Relaxed crystal structures

ZnMnSe2 (Pmc21), relaxed in r2SCAN+rVV10:
{"group": "Pmc2_1", "cell": {"a": 4.016, "b": 7.05, "c": 6.648}, "sites": [["Mn", "2a", 0, 0.3334, 0], ["Zn", "2b", 0.5, 0.8372, -0.0015], ["Se", "2a", 0, 0.328, 0.3785], ["Se", "2b", 0.5, 0.8393, 0.3672]]}

Mn2SeS (Pmc21), relaxed in r2SCAN+rVV10:
{"group": "Pmc2_1", "cell": {"a": 3.993, "b": 6.949, "c": 6.566}, "sites": [["Mn", "2a", 0, 0.3234, 0], ["Mn", "2b", 0.5, 0.8458, 0.0216], ["Se", "2a", 0, 0.3306, 0.3843], ["S", "2b", 0.5, 0.8344, 0.3859]]}

Mn2SeS (Pmc21), relaxed in HSE06:
{"group": "Pmc2_1", "cell": {"a": 4.078, "b": 7.095, "c": 6.627}, "sites": [["Mn", "2a", 0, 0.3239, 0], ["Mn", "2b", 0.5, 0.8448, 0.0208], ["Se", "2a", 0, 0.3308, 0.3869], ["S", "2b", 0.5, 0.835, 0.3882]]}

Mn6As2Se3 (R3m), relaxed in r2SCAN+rVV10:
{"group": "R3m", "cell": {"a": 3.927, "c": 46.985}, "sites": [["As", "3a", 0, 0, 0], ["As", "3a", 0, 0, 0.4085], ["Mn", "3a", 0, 0, 0.3539], ["Mn", "3a", 0, 0, 0.0545], ["Mn", "3a", 0, 0, 0.7729], ["Mn", "3a", 0, 0, 0.8384], ["Mn", "3a", 0, 0, 0.9035], ["Mn", "3a", 0, 0, 0.6353], ["Se", "3a", 0, 0, 0.1394], ["Se", "3a", 0, 0, 0.5375], ["Se", "3a", 0, 0, 0.2689]]}

Mn5As2Se2 (P3m1), relaxed in r2SCAN+rVV10:
{"group": "P3m1", "cell": {"a": 4.151, "c": 13.484}, "sites": [["As", "1b", "1/3", "2/3", 0], ["Mn", "1a", 0, 0, 0.0517], ["Mn", "1b", "1/3", "2/3", 0.18], ["As", "1a", 0, 0, 0.2489], ["Mn", "1c", "2/3", "1/3", 0.3219], ["Se", "1c", "2/3", "1/3", 0.5045], ["Mn", "1a", 0, 0, 0.5669], ["Se", "1a", 0, 0, 0.7505], ["Mn", "1b", "1/3", "2/3", 0.8143]]}

Mn6As2Se3 (R3m), relaxed in r2SCAN+rVV10:
{"group": "R3m", "cell": {"a": 4.066, "c": 47.457}, "sites": [["Se", "3a", 0, 0, 0], ["Mn", "3a", 0, 0, 0.6989], ["Mn", "3a", 0, 0, 0.6343], ["As", "3a", 0, 0, 0.3956], ["As", "3a", 0, 0, 0.271], ["Mn", "3a", 0, 0, 0.0809], ["Mn", "3a", 0, 0, 0.919], ["Mn", "3a", 0, 0, 0.4497], ["Mn", "3a", 0, 0, 0.2169], ["Se", "3a", 0, 0, 0.134], ["Se", "3a", 0, 0, 0.8661]]}

Mn2SeS (Cmc21), relaxed in r2SCAN+rVV10:
{"group": "Cmc2_1", "cell": {"a": 4.145, "b": 7.039, "c": 12.363}, "sites": [["Mn", "4a", 0, 0.0047, 0], ["Mn", "4a", 0, 0.3492, 0.3427], ["Se", "4a", 0, 0.3334, 0.5567], ["S", "4a", 0, 0.0105, 0.3044]]}

Mn5Se2S3 (R3m), relaxed in r2SCAN+rVV10:
{"group": "R3m", "cell": {"a": 3.974, "c": 48.995}, "sites": [["Mn", "3a", 0, 0, 0], ["Se", "3a", 0, 0, 0.0515], ["Mn", "3a", 0, 0, 0.4047], ["S", "3a", 0, 0, 0.4533], ["Mn", "3a", 0, 0, 0.8014], ["Se", "3a", 0, 0, 0.8529], ["Mn", "3a", 0, 0, 0.5395], ["S", "3a", 0, 0, 0.5881], ["Mn", "3a", 0, 0, 0.2696], ["S", "3a", 0, 0, 0.3184]]}

Mn6Sb2Se3 (R3m), relaxed in r2SCAN+rVV10:
{"group": "R3m", "cell": {"a": 3.938, "c": 50.356}, "sites": [["Sb", "3a", 0, 0, 0], ["Sb", "3a", 0, 0, 0.4172], ["Mn", "3a", 0, 0, 0.3622], ["Mn", "3a", 0, 0, 0.0549], ["Mn", "3a", 0, 0, 0.7849], ["Mn", "3a", 0, 0, 0.845], ["Mn", "3a", 0, 0, 0.9055], ["Mn", "3a", 0, 0, 0.6319], ["Se", "3a", 0, 0, 0.148], ["Se", "3a", 0, 0, 0.5418], ["Se", "3a", 0, 0, 0.2689]]}

Mn5Se2S3 (R3m), relaxed in HSE06:
{"group": "R3m", "cell": {"a": 4.053, "c": 49.672}, "sites": [["Mn", "3a", 0, 0, 0], ["Se", "3a", 0, 0, 0.0516], ["Mn", "3a", 0, 0, 0.4042], ["S", "3a", 0, 0, 0.453], ["Mn", "3a", 0, 0, 0.8013], ["Se", "3a", 0, 0, 0.8528], ["Mn", "3a", 0, 0, 0.5388], ["S", "3a", 0, 0, 0.5876], ["Mn", "3a", 0, 0, 0.2693], ["S", "3a", 0, 0, 0.3183]]}

Mn5Se2S3 (C2), relaxed in r2SCAN+rVV10:
{"group": "C2", "cell": {"a": 12.463, "b": 5.673, "c": 8.787, "beta": 134.04}, "sites": [["S", "2a", 0, 0, 0], ["Se", "4c", 0.402, -0.0029, 0.2012], ["S", "4c", 0.7987, -0.002, 0.4022], ["Mn", "2b", 0, 0.7698, 0.5], ["Mn", "4c", 0.8928, 0.2376, 0.6975], ["Mn", "4c", 0.3035, 0.2482, 0.8914]]}

Mn5Se2S3 (R-3m), relaxed in r2SCAN+rVV10:
{"group": "R-3m", "cell": {"a": 3.705, "c": 45.283}, "sites": [["S", "3a", 0, 0, 0], ["Mn", "6c", 0, 0, 0.6985], ["Se", "6c", 0, 0, 0.4005], ["Mn", "6c", 0, 0, 0.7692], ["S", "6c", 0, 0, 0.1344], ["Mn", "3b", 0, 0, 0.5]]}
